Relaxed structures from a DFT study of Cl on O's site in amorphous In-Ga oxide (In:Ga = 1:1)

They can include metastable forms and reference structures, such as a clean host or a free molecule. Learned potentials proposed many of the starting structures, and made any amorphous part.

A periodic cell (ClGa36In36O107, charge +1), relaxed in r2SCAN:
180
Lattice="13.2648 0 0 0 13.2648 0 0 0 13.2648" pbc="T T T"
In 3.545 6.766 0.013
In 3.816 0.252 0.129
O 8.049 4.705 0.244
In 3.254 3.404 0.271
Ga 6.94 3.18 0.35
O 1.152 3.725 0.48
O 7.701 11.944 0.689
O 8.083 1.839 0.801
Ga 7.05 6.173 0.766
In 7.554 9.719 0.837
In 12.653 2.488 0.863
O 11.911 8.273 0.902
O 9.625 9.865 0.914
O 8.107 7.674 0.992
O 5.275 3.229 1.054
O 10.557 2.985 1.171
Ga 10.485 11.473 1.3
O 3.282 5.225 1.434
In 4.22 10.039 1.391
O 4.52 12.084 1.433
O 2.871 1.55 1.477
In 0.625 8.464 1.525
O 4.091 8.006 1.612
In 0.842 12.116 1.576
O 10.395 5.569 1.738
O 1.928 10.161 1.659
O 13.14 0.719 1.918
In 10.131 7.736 1.941
Ga 6.315 12.217 1.888
O 10.011 13.105 2.005
O 12.132 11.378 2.314
In 1.328 4.806 2.412
O 6.371 5.841 2.473
O 0.639 6.709 2.557
O 6.582 10.487 2.562
In 8.493 1.134 2.737
O 12.727 3.699 2.703
O 6.538 0.49 2.826
Ga 10.659 3.995 2.809
In 4.792 4.289 2.773
Ga 2.552 1.747 3.249
In 11.609 0.169 3.276
O 10.529 9.434 3.34
O 2.812 3.568 3.405
O 1.616 12.162 3.549
O 9.272 2.847 3.614
In 4.32 7.595 3.622
O 4.204 9.878 3.631
O 0.264 9.204 3.721
Ga 7.305 6.719 3.809
O 9.06 7.339 3.809
In 2.179 10.148 3.944
Ga 12.077 10.311 3.93
O 5.769 3.055 4.247
O 6.199 8.048 4.365
O 3.59 0.88 4.475
O 4.526 5.504 4.538
In 5.599 0.96 4.643
O 1.108 1.649 4.593
O 11.686 1.689 4.647
O 10.988 4.366 4.648
In 0.394 7.15 4.599
O 2.5 7.847 4.616
In 6.103 10.215 4.614
O 9.168 0.393 4.73
In 12.949 3.408 4.824
O 1.153 5.14 4.764
Ga 9.658 9.063 4.89
O 12.4 12.083 4.852
Ga 0.733 13.066 4.876
O 7.623 5.458 5.127
Ga 9.969 2.079 5.204
O 6.219 12.31 5.249
In 9.861 5.967 5.318
O 11.74 7.029 5.31
Ga 6.169 4.402 5.41
Ga 2.902 5.091 5.445
O 8.243 10.187 5.406
O 11.379 9.819 5.727
O 2.333 10.036 6.044
In 8.161 12.295 6.028
In 2.645 1.563 6.279
Cl 7.581 2.351 6.361
O 9.508 7.946 6.43
Ga 2.592 8.214 6.523
O 1.652 12.993 6.464
O 2.65 3.649 6.587
O 3.312 6.439 6.736
O 5.908 9.508 6.69
O 12.859 3.875 6.945
O 0.823 7.715 6.916
O 4.63 1.529 6.963
In 11.674 11.433 6.957
O 10.307 2.339 7.104
O 5.52 4.499 7.138
In 11.614 8.063 7.1
O 9.819 5.175 7.242
In 7.787 8.821 7.245
Ga 2.141 11.397 7.208
O 12.131 0.14 7.322
O 9.759 12.321 7.358
Ga 11.132 3.94 7.68
Ga 1.216 3.727 7.828
In 5.085 6.542 7.767
O 3.874 11.643 7.772
O 7.124 6.888 7.883
O 7.006 12.336 7.943
Ga 4.852 10.108 8.003
Ga 10.505 0.712 8.13
Ga 4.929 3.031 8.054
O 3.694 8.613 8.096
O 0.511 11.196 8.067
O 1.471 1.943 8.241
In 5.212 13.218 8.272
Ga 8.521 5.76 8.473
Ga 0.816 6.775 8.529
O 11.474 9.695 8.528
Ga 8.023 2.361 8.634
O 12.264 6.771 8.598
O 8.371 10.059 8.751
In 0.167 0.163 8.857
O 1.718 5.192 8.878
O 6.253 2.109 9.031
O 8.875 0.851 9.102
Ga 8.325 12.074 9.23
O 8.316 4.05 9.284
O 9.543 6.978 9.426
O 3.802 3.407 9.485
O 11.353 4.15 9.479
Ga 9.959 9.871 9.628
O 11.597 1.022 9.73
In 0.03 9.992 9.725
O 4.727 6.092 9.765
O 1.432 7.98 9.818
O 5.071 10.133 9.844
O 4.204 0.582 9.891
O 10.007 11.688 9.993
Ga 3.226 5.068 10.084
O 1.659 0.037 10.199
In 2.443 1.899 10.245
In 3.285 9.016 10.222
In 11.33 6.086 10.332
O 12.84 11.853 10.7
O 1.874 10.39 10.802
In 11.791 2.756 10.937
O 0.712 2.992 10.904
O 7.482 5.946 10.895
O 7.302 11.683 10.887
In 5.453 1.751 11.014
Ga 8.716 7.393 11.091
O 7.03 8.359 11.087
Ga 8.092 4.249 11.214
O 0.031 5.978 11.161
Ga 5.793 6.898 11.212
O 12.536 8.764 11.241
O 9.686 9.018 11.228
Ga 6.335 10.09 11.189
Ga 1.311 12.018 11.424
In 11.042 12.846 11.39
Ga 0.669 7.626 11.548
O 4.182 7.887 11.618
O 6.724 3.146 11.759
O 2.671 5.005 11.839
O 9.643 3.411 11.873
O 9.123 0.394 12.04
Ga 0.698 4.48 12.039
O 10.082 6.274 12.037
O 3.566 1.971 12.083
Ga 7.513 12.837 12.371
O 5.841 0.383 12.544
O 11.546 1.361 12.559
O 12.092 4.146 12.606
In 11.141 9.419 12.632
O 5.596 6.143 12.912
O 5.794 10.022 12.989
O 11.375 11.478 12.952
Ga 9.688 1.865 13.064
O 1.611 7.701 13.071
O 1.913 12.509 13.068
Ga 10.31 4.775 13.257

A periodic cell (ClGa36In36O107, charge +1), relaxed in HSE06:
180
Lattice="13.2648 0 0 0 13.2648 0 0 0 13.2648" pbc="T T T"
In 3.528 6.772 0.008
In 3.821 0.226 0.118
O 7.987 4.704 0.195
In 3.255 3.366 0.326
Ga 6.92 3.158 0.376
O 1.161 3.714 0.453
O 7.703 11.922 0.678
O 8.107 1.863 0.839
Ga 7.026 6.172 0.776
In 7.541 9.696 0.849
In 12.679 2.487 0.852
O 11.883 8.269 0.913
O 9.606 9.843 0.934
O 8.096 7.663 1.004
O 5.273 3.224 1.108
O 10.601 2.934 1.202
Ga 10.46 11.457 1.313
O 3.28 5.212 1.391
In 4.208 10.03 1.406
O 4.537 12.06 1.412
O 2.876 1.494 1.466
In 0.603 8.458 1.519
O 4.074 8.011 1.611
In 0.873 12.093 1.574
O 10.387 5.549 1.703
O 1.916 10.146 1.666
O 13.17 0.699 1.864
In 10.104 7.729 1.948
Ga 6.326 12.189 1.877
O 10.001 13.062 2.077
O 12.138 11.37 2.291
In 1.345 4.813 2.391
O 6.418 5.785 2.49
O 0.665 6.714 2.553
O 6.586 10.472 2.57
O 12.768 3.695 2.681
O 6.56 0.461 2.812
In 8.506 1.129 2.756
Ga 10.658 3.982 2.794
In 4.792 4.3 2.819
In 11.671 0.164 3.22
Ga 2.535 1.726 3.23
O 2.796 3.532 3.318
O 10.525 9.422 3.353
O 1.623 12.154 3.545
O 9.269 2.844 3.648
In 4.269 7.602 3.621
O 4.193 9.876 3.639
O 0.248 9.206 3.703
Ga 7.288 6.686 3.841
O 9.05 7.322 3.822
Ga 12.071 10.315 3.919
In 2.164 10.137 3.953
O 5.781 3.025 4.277
O 4.344 5.6 4.392
O 6.173 8.019 4.36
O 3.588 0.901 4.474
In 5.585 0.901 4.589
O 1.106 1.638 4.58
O 11.688 1.688 4.579
O 11.027 4.414 4.589
In 0.396 7.154 4.583
O 2.46 7.901 4.644
In 6.101 10.178 4.616
O 9.094 0.402 4.768
In 12.953 3.415 4.791
O 1.143 5.147 4.753
O 12.41 12.096 4.828
Ga 9.657 9.063 4.9
Ga 0.752 13.057 4.88
O 7.682 5.421 5.142
Ga 9.99 2.021 5.194
O 6.218 12.283 5.238
In 9.907 5.98 5.32
O 11.759 7.058 5.324
Ga 2.885 5.149 5.444
O 8.234 10.173 5.415
Ga 6.47 4.149 5.51
O 11.381 9.844 5.73
O 2.288 10.073 6.043
In 8.143 12.269 6.046
In 2.649 1.589 6.268
Cl 7.607 2.305 6.446
O 9.525 7.955 6.44
Ga 2.571 8.251 6.543
O 1.668 13.017 6.464
O 2.644 3.676 6.556
O 3.359 6.483 6.731
O 5.919 9.499 6.714
O 12.861 3.864 6.917
O 0.82 7.72 6.937
O 4.613 1.524 6.991
In 11.674 11.447 6.953
O 10.339 2.316 7.067
O 5.555 4.442 7.097
In 11.638 8.094 7.099
O 9.82 5.142 7.228
Ga 2.143 11.42 7.22
O 12.128 0.134 7.328
In 7.794 8.806 7.257
O 9.758 12.329 7.35
Ga 11.143 3.915 7.662
In 5.134 6.455 7.722
Ga 1.22 3.746 7.801
O 3.885 11.655 7.762
O 7.146 6.858 7.856
Ga 4.839 10.106 8.007
O 7.002 12.372 7.957
Ga 10.5 0.711 8.129
Ga 4.922 3.019 8.067
O 3.612 8.696 8.106
O 0.519 11.242 8.093
O 1.478 1.967 8.229
In 5.192 13.218 8.286
Ga 8.539 5.736 8.472
O 11.491 9.718 8.532
Ga 0.8 6.798 8.55
O 12.249 6.795 8.601
O 8.393 10.064 8.733
In 0.172 0.195 8.846
Ga 8.014 2.38 8.777
O 1.707 5.213 8.852
O 8.882 0.86 9.112
O 6.24 2.124 9.069
Ga 8.313 12.067 9.237
O 8.325 4.071 9.352
O 9.536 6.96 9.416
O 3.783 3.437 9.464
O 11.361 4.126 9.463
Ga 9.972 9.891 9.625
O 11.599 1.026 9.721
O 4.727 6.115 9.726
In 0.03 10.035 9.746
O 1.411 7.991 9.842
O 5.062 10.137 9.847
O 4.196 0.608 9.894
O 9.995 11.701 9.999
Ga 3.218 5.104 10.06
O 1.619 0.099 10.225
In 2.448 1.932 10.243
In 3.267 9.03 10.218
In 11.315 6.058 10.3
O 12.838 11.872 10.737
O 1.889 10.436 10.759
In 11.821 2.751 10.929
O 0.715 3.013 10.882
O 7.46 5.972 10.909
O 7.296 11.684 10.888
In 5.439 1.75 11.039
Ga 8.707 7.401 11.064
O 7.025 8.377 11.067
O 13.259 5.99 11.17
Ga 5.779 6.926 11.208
O 9.709 9.001 11.205
Ga 6.319 10.096 11.195
Ga 8.075 4.306 11.334
O 12.564 8.835 11.286
Ga 1.316 12.043 11.416
In 11.032 12.858 11.395
Ga 0.643 7.633 11.555
O 4.151 7.879 11.595
O 6.74 3.108 11.779
O 2.651 5.037 11.802
O 9.655 3.439 11.913
Ga 0.726 4.495 12.017
O 10.081 6.257 12.001
O 9.117 0.414 12.059
O 3.568 1.983 12.094
Ga 7.519 12.831 12.372
O 5.838 0.369 12.542
O 11.548 1.372 12.54
O 12.114 4.135 12.601
In 11.12 9.418 12.643
O 5.582 6.193 12.916
O 11.289 11.473 12.944
O 5.799 10.005 12.997
Ga 9.694 1.888 13.07
O 1.591 7.699 13.075
O 1.939 12.475 13.066
Ga 10.386 4.793 13.224

A periodic cell (ClGa36In36O107, charge -1), relaxed in r2SCAN:
180
Lattice="13.2648 0 0 0 13.2648 0 0 0 13.2648" pbc="T T T"
In 4.059 0.18 0.105
Ga 6.929 3.257 0.328
O 8.103 4.689 0.41
In 3.329 3.518 0.46
O 1.188 3.653 0.491
O 8.028 1.865 0.621
In 7.514 9.498 0.669
O 11.996 8.378 0.774
In 12.664 2.45 0.879
Ga 7.018 6.095 0.871
O 8.129 7.532 0.934
O 9.544 9.741 0.898
O 7.904 11.938 0.89
O 10.555 3.001 1.191
O 5.332 3.258 1.218
Ga 9.866 11.655 1.216
O 3.23 5.385 1.422
In 4.346 10.083 1.448
In 0.669 8.637 1.473
In 1.392 12.466 1.542
O 10.009 0.339 1.552
O 2.686 0.907 1.573
O 4.087 8.068 1.594
O 4.738 12.108 1.561
O 10.49 5.582 1.697
O 2.025 10.342 1.69
In 10.153 7.68 1.762
O 13.059 0.559 1.874
Ga 6.494 12.074 2.255
In 1.365 4.882 2.377
O 6.493 10.116 2.374
O 0.677 6.828 2.466
O 6.546 0.698 2.561
In 8.479 1.411 2.592
O 6.365 5.76 2.592
O 12.756 3.743 2.668
Ga 10.731 4.059 2.78
O 2.929 3.331 2.861
O 10.792 11.447 2.866
In 4.954 4.189 3.068
In 11.412 0.15 3.191
Ga 2.603 1.577 3.249
O 10.835 8.801 3.368
O 9.213 3.038 3.62
In 4.146 7.559 3.582
O 0.221 9.409 3.565
O 1.716 12.309 3.639
O 4.175 9.831 3.708
O 8.933 7.18 3.847
Ga 11.884 10.296 3.871
Ga 7.205 6.51 4.05
In 2.155 10.26 3.967
O 6.648 12.002 4.219
O 4.075 5.588 4.309
O 9.398 0.49 4.383
In 5.71 0.964 4.402
O 11.783 1.716 4.533
O 6.007 3.064 4.548
In 0.325 7.272 4.463
In 6.159 9.931 4.51
O 3.714 0.966 4.574
O 1.181 1.708 4.569
O 1.128 5.164 4.618
O 6.018 7.804 4.573
O 11.026 4.295 4.674
O 2.35 7.985 4.669
In 13.023 3.445 4.802
Ga 9.699 8.767 4.774
O 12.438 12.083 4.791
Ga 0.654 13.151 4.881
Ga 10.103 2.233 5.085
O 8.341 9.974 5.155
O 7.739 5.306 5.338
In 8.538 12.085 5.316
In 9.878 5.894 5.351
O 11.829 6.904 5.41
Ga 2.78 5.26 5.541
O 11.337 9.807 5.656
Ga 6.901 3.809 6.066
O 2.192 10.186 6.069
In 2.612 1.663 6.296
Cl 6.975 0.523 6.408
O 2.461 3.753 6.543
O 9.563 7.888 6.458
O 1.542 13.129 6.522
Ga 2.571 8.384 6.568
O 6.056 9.728 6.656
O 3.225 6.557 6.79
In 11.681 11.445 6.87
O 10.128 2.358 6.996
O 12.796 3.807 6.953
O 0.806 7.905 7.045
O 9.683 12.227 7.035
In 11.656 8.065 7.114
O 11.955 0.211 7.228
O 5.436 4.561 7.161
In 7.843 8.83 7.204
O 4.382 1.684 7.255
O 9.876 5.216 7.303
Ga 2.09 11.516 7.274
Ga 11.073 3.888 7.702
In 5.081 6.615 7.727
O 3.817 11.756 7.817
Ga 1.132 3.784 7.889
O 7.137 6.944 7.905
Ga 10.298 0.623 8.04
O 3.851 8.761 7.982
Ga 7.857 2.502 8.126
Ga 5.142 10.442 8.067
O 0.397 11.378 8.085
Ga 4.858 3.19 8.202
O 1.459 2.03 8.299
In 5.034 0.132 8.46
Ga 8.525 5.79 8.505
O 11.47 9.734 8.477
O 6.455 11.947 8.469
Ga 0.844 6.838 8.559
O 12.295 6.792 8.643
In 0.102 0.398 8.657
O 8.354 10.059 8.747
O 8.612 0.833 8.796
O 1.695 5.228 8.905
O 6.198 2.147 9.06
O 8.317 4.035 9.206
Ga 8.143 12.045 9.257
O 11.379 4.151 9.482
O 9.562 6.991 9.462
Ga 9.963 9.947 9.591
O 11.485 1.03 9.665
O 3.753 3.453 9.669
In 0.014 10.034 9.686
O 4.724 6.129 9.751
O 9.995 11.813 9.781
O 1.542 7.905 9.898
O 5.15 10.029 9.876
Ga 3.195 5.158 10.144
In 3.365 8.976 10.107
O 4.06 0.596 10.181
O 1.3 0.2 10.275
In 2.384 1.925 10.428
In 11.349 6.102 10.357
O 1.982 10.506 10.407
O 0.674 3.054 10.906
O 7.527 5.926 10.896
In 11.73 2.753 10.951
O 12.818 11.607 11.047
In 5.439 1.863 11.06
Ga 8.115 4.168 11.07
Ga 8.777 7.4 11.15
O 7.481 11.571 11.063
O 12.529 8.767 11.17
O 9.75 9.081 11.189
Ga 6.373 10.076 11.206
O 13.261 6.008 11.276
Ga 5.847 6.86 11.254
O 7.112 8.345 11.307
Ga 1.381 11.989 11.319
In 11.062 12.833 11.335
Ga 0.658 7.661 11.575
O 4.26 7.91 11.6
O 6.619 3.339 11.764
O 9.628 3.398 11.873
O 2.618 5.113 11.883
O 9.145 0.383 11.976
Ga 0.683 4.486 12.094
O 10.107 6.294 12.078
O 3.617 2.055 12.305
O 5.952 0.379 12.466
O 11.607 1.345 12.532
Ga 7.596 12.814 12.484
O 12.088 4.112 12.643
In 11.189 9.598 12.606
O 2.254 12.37 12.865
O 5.601 6.118 12.963
O 1.673 7.934 13.024
O 5.792 10.135 12.962
O 11.034 11.602 13.05
Ga 9.778 1.68 13.195
Ga 10.247 4.717 13.243
In 3.534 6.85 13.249

A periodic cell (ClGa36In36O107, charge -1), relaxed in HSE06:
180
Lattice="13.2648 0 0 0 13.2648 0 0 0 13.2648" pbc="T T T"
In 4.057 0.184 0.113
Ga 6.934 3.271 0.34
In 3.329 3.545 0.442
O 8.096 4.705 0.403
O 1.184 3.654 0.47
O 8.038 1.891 0.657
In 7.517 9.5 0.721
O 11.976 8.381 0.791
In 12.667 2.456 0.86
Ga 7.02 6.105 0.885
O 9.538 9.746 0.892
O 7.908 11.939 0.913
O 8.127 7.543 0.988
O 10.567 3.005 1.19
O 5.331 3.287 1.214
Ga 9.89 11.655 1.192
O 3.198 5.398 1.383
In 0.656 8.629 1.472
In 4.354 10.082 1.478
O 4.759 12.096 1.542
In 1.407 12.46 1.543
O 10.018 0.332 1.553
O 2.708 0.875 1.597
O 4.075 8.076 1.615
O 10.484 5.585 1.68
O 2.012 10.336 1.691
O 13.079 0.561 1.833
In 10.153 7.676 1.786
Ga 6.495 12.071 2.28
In 1.361 4.885 2.354
O 6.487 10.121 2.402
O 0.666 6.823 2.464
O 6.575 0.685 2.606
In 8.503 1.392 2.6
O 12.781 3.731 2.642
O 6.389 5.742 2.606
O 2.939 3.342 2.819
Ga 10.739 4.061 2.767
O 10.915 11.447 2.776
In 4.965 4.189 3.067
In 11.455 0.146 3.152
Ga 2.606 1.602 3.243
O 10.794 8.828 3.373
In 4.137 7.566 3.596
O 0.22 9.392 3.563
O 1.715 12.285 3.631
O 9.25 2.992 3.65
O 4.165 9.827 3.723
O 8.94 7.178 3.884
Ga 11.892 10.289 3.86
In 2.145 10.247 3.966
Ga 7.212 6.505 4.064
O 6.633 11.984 4.248
O 4.057 5.587 4.274
O 9.403 0.428 4.379
In 5.706 0.982 4.413
O 11.781 1.716 4.496
O 6.004 3.071 4.55
In 0.33 7.255 4.451
In 6.147 9.924 4.534
O 3.719 1.01 4.571
O 1.183 1.709 4.554
O 11.07 4.38 4.6
O 1.131 5.16 4.604
O 6.016 7.804 4.551
O 2.34 7.973 4.68
In 13.009 3.45 4.77
Ga 9.699 8.776 4.803
O 12.449 12.101 4.787
Ga 0.679 13.148 4.869
Ga 10.095 2.127 5.087
O 8.335 9.974 5.179
O 7.747 5.3 5.346
In 9.903 5.904 5.351
O 11.844 6.957 5.423
In 8.502 12.077 5.356
Ga 2.781 5.266 5.527
O 11.342 9.83 5.65
Ga 6.907 3.804 6.068
O 2.204 10.181 6.061
In 2.607 1.668 6.295
Cl 6.953 0.524 6.411
O 2.46 3.754 6.521
O 9.577 7.902 6.485
O 1.569 13.127 6.496
Ga 2.573 8.383 6.583
O 6.059 9.713 6.677
O 3.267 6.564 6.764
In 11.695 11.47 6.84
O 12.789 3.812 6.915
O 10.15 2.327 6.973
O 9.703 12.239 7.021
O 0.824 7.915 7.091
In 11.677 8.098 7.124
O 5.437 4.536 7.173
In 7.841 8.816 7.219
O 11.962 0.207 7.267
O 4.359 1.663 7.283
O 9.878 5.185 7.279
Ga 2.091 11.517 7.257
Ga 11.076 3.858 7.676
In 5.087 6.573 7.74
O 3.808 11.743 7.832
Ga 1.123 3.786 7.854
O 7.134 6.923 7.885
Ga 10.289 0.609 8.048
O 3.837 8.771 8
Ga 7.834 2.494 8.144
Ga 5.126 10.425 8.079
O 0.403 11.385 8.066
Ga 4.853 3.169 8.214
O 1.43 2.039 8.281
In 5.004 0.113 8.482
Ga 8.524 5.761 8.468
O 11.471 9.764 8.478
O 6.44 11.954 8.475
Ga 0.835 6.851 8.594
In 0.093 0.406 8.694
O 12.288 6.846 8.675
O 8.354 10.062 8.738
O 8.603 0.832 8.79
O 1.672 5.225 8.879
O 6.186 2.143 9.08
O 8.311 4.031 9.21
Ga 8.112 12.035 9.284
O 9.548 6.94 9.445
O 11.387 4.129 9.457
Ga 9.959 9.964 9.582
O 11.475 1.036 9.676
O 3.727 3.468 9.652
In 13.245 10.113 9.699
O 4.709 6.133 9.754
O 9.96 11.822 9.796
O 1.603 7.827 9.949
O 5.131 10.048 9.898
Ga 3.167 5.173 10.126
In 3.355 8.983 10.114
O 1.395 0.19 10.21
O 4.077 0.62 10.2
In 11.332 6.064 10.333
In 2.395 1.948 10.425
O 1.951 10.486 10.429
In 11.728 2.755 10.95
O 0.668 3.037 10.912
O 7.506 5.919 10.912
O 12.832 11.726 10.989
In 5.452 1.855 11.084
Ga 8.107 4.173 11.074
Ga 8.767 7.38 11.113
O 9.778 9.042 11.149
O 7.456 11.561 11.082
O 12.592 8.857 11.21
Ga 6.359 10.055 11.226
O 13.223 6.023 11.291
Ga 5.839 6.863 11.264
O 7.11 8.335 11.266
Ga 1.405 12.016 11.305
In 11.034 12.85 11.336
Ga 0.657 7.667 11.577
O 4.257 7.916 11.6
O 6.63 3.322 11.777
O 9.618 3.401 11.876
O 2.595 5.116 11.859
O 9.123 0.384 12.001
O 10.099 6.278 12.044
Ga 0.679 4.492 12.076
O 3.623 2.066 12.315
O 5.948 0.375 12.486
O 11.585 1.355 12.528
Ga 7.585 12.797 12.505
O 12.081 4.105 12.625
In 11.158 9.562 12.609
O 2.255 12.387 12.862
O 5.601 6.154 12.984
O 1.656 7.916 13.043
O 5.813 10.09 12.989
O 11.01 11.571 12.992
Ga 9.767 1.698 13.193
Ga 10.248 4.725 13.23
In 3.533 6.881 13.255

A periodic cell (Ga36In36O108), relaxed in r2SCAN:
180
Lattice="13.2648 0 0 0 13.2648 0 0 0 13.2648" pbc="T T T"
In 3.988 0.331 0.105
Ga 9.757 1.62 0.115
In 3.408 3.684 0.073
Ga 6.901 3.18 0.269
O 8.037 4.65 0.28
O 1.294 3.68 0.4
O 7.891 11.933 0.735
O 7.994 1.859 0.806
Ga 6.998 6.076 0.772
In 7.467 9.534 0.801
In 12.697 2.49 0.938
O 8.058 7.553 0.915
O 11.918 8.289 0.865
O 9.501 9.763 1.013
O 5.241 3.167 1.061
O 10.546 2.993 1.284
Ga 9.899 11.655 1.291
O 3.336 5.34 1.38
In 4.176 10.12 1.387
O 4.662 12.107 1.383
O 4.242 8.092 1.545
In 0.605 8.58 1.508
O 2.611 0.986 1.591
In 1.34 12.504 1.578
O 9.909 0.318 1.728
O 10.29 5.561 1.692
O 1.971 10.3 1.662
O 13.024 0.588 1.946
In 10.071 7.683 1.887
Ga 6.427 12.139 1.923
In 1.447 4.836 2.376
O 6.39 5.703 2.5
O 0.777 6.788 2.5
O 6.632 10.413 2.559
O 13.027 3.62 2.675
O 6.488 0.431 2.834
In 8.334 1.313 2.793
Ga 10.305 4.033 2.815
O 11 11.504 2.816
In 4.86 4.197 2.88
O 2.886 3.432 3.148
In 11.423 0.206 3.306
Ga 2.472 1.681 3.256
O 10.716 8.94 3.433
In 4.185 7.603 3.558
O 0.187 9.348 3.599
O 4.166 9.897 3.628
O 1.654 12.223 3.636
O 8.966 3.03 3.775
O 8.903 7.288 3.821
Ga 7.191 6.585 3.911
Ga 11.898 10.316 3.932
In 2.121 10.202 3.959
O 5.911 2.929 4.301
O 4.21 5.615 4.276
O 11.031 4.534 4.42
O 6.073 7.939 4.397
O 3.554 0.901 4.504
In 0.356 7.182 4.511
O 1.043 1.67 4.633
O 11.376 1.814 4.606
O 2.395 7.971 4.637
In 6.078 10.103 4.61
O 8.986 0.417 4.716
In 5.56 0.855 4.675
In 12.843 3.412 4.743
O 1.149 5.164 4.711
Ga 9.595 8.949 4.844
O 12.433 12.106 4.89
Ga 0.706 13.088 4.939
O 7.715 5.369 5.207
O 6.187 12.208 5.241
In 9.89 6 5.315
Ga 9.642 2.089 5.372
Ga 2.861 5.22 5.449
O 11.815 6.977 5.417
O 8.221 10.118 5.359
Ga 6.872 3.808 5.594
O 11.297 9.859 5.726
O 2.19 10.137 6.048
In 8.137 12.219 6.015
In 2.654 1.632 6.272
O 7.873 2.469 6.398
O 9.528 7.925 6.448
O 2.676 3.732 6.548
Ga 2.551 8.313 6.539
O 1.616 13.082 6.567
O 3.41 6.545 6.708
O 5.914 9.444 6.714
O 4.668 1.507 6.901
O 12.842 3.849 6.901
In 11.695 11.462 6.941
O 5.694 4.346 7.012
O 0.827 7.751 6.969
In 11.639 8.093 7.125
O 10.262 2.346 7.245
O 9.9 5.173 7.231
O 12.075 0.209 7.28
In 7.816 8.814 7.279
Ga 2.12 11.447 7.274
O 9.746 12.297 7.338
In 5.254 6.347 7.564
Ga 11.165 3.929 7.74
O 3.893 11.696 7.724
Ga 1.219 3.805 7.759
O 7.211 6.857 7.865
O 7 12.26 7.929
Ga 4.996 2.997 8.011
Ga 4.848 10.141 7.979
O 3.517 8.835 8.081
O 0.461 11.317 8.136
Ga 10.505 0.682 8.209
O 1.53 2.041 8.219
In 5.246 13.23 8.248
Ga 8.107 2.357 8.27
Ga 8.601 5.739 8.474
O 11.505 9.705 8.547
Ga 0.826 6.832 8.575
O 12.279 6.783 8.64
In 0.232 0.337 8.686
O 1.743 5.236 8.835
O 8.418 10.055 8.768
O 6.345 2.033 8.896
O 8.831 0.837 9.046
O 8.338 3.993 9.174
Ga 8.38 12.094 9.191
O 3.865 3.416 9.434
O 9.581 6.976 9.443
O 11.399 4.154 9.532
O 4.797 6.11 9.616
Ga 9.997 9.88 9.668
O 11.642 0.989 9.77
In 0.024 10.041 9.783
O 5.134 10.115 9.806
O 4.191 0.611 9.859
O 1.434 7.978 9.901
Ga 3.291 5.11 9.979
O 10.081 11.714 9.976
O 1.52 0.154 10.212
In 3.309 9.015 10.194
In 2.462 1.953 10.276
In 11.363 6.102 10.371
O 1.969 10.497 10.584
In 5.538 1.734 10.906
O 0.697 3.012 10.862
O 7.542 5.881 10.861
O 7.386 11.658 10.875
In 11.715 2.735 11.016
Ga 8.149 4.144 11.081
Ga 5.846 6.825 11.142
Ga 8.757 7.363 11.123
O 7.069 8.311 11.104
Ga 6.4 10.064 11.135
O 12.868 11.702 11.056
O 0.035 5.991 11.259
O 12.509 8.8 11.293
O 9.702 9.026 11.263
Ga 1.399 12.041 11.38
In 11.107 12.837 11.448
O 4.255 7.86 11.536
Ga 0.637 7.66 11.608
O 6.673 3.207 11.684
O 2.732 5.058 11.736
O 9.657 3.389 11.89
Ga 0.686 4.445 12.04
O 9.168 0.41 12.056
O 3.661 2.037 12.098
O 10.104 6.268 12.058
Ga 7.597 12.802 12.351
O 5.945 0.381 12.463
O 11.59 1.352 12.651
O 12.111 4.103 12.688
In 11.11 9.538 12.714
O 5.578 6.064 12.854
O 5.836 10.099 12.931
O 2.229 12.439 12.929
O 1.672 7.875 13.061
O 11.044 11.562 13.111
Ga 10.25 4.72 13.231
In 3.578 6.885 13.244
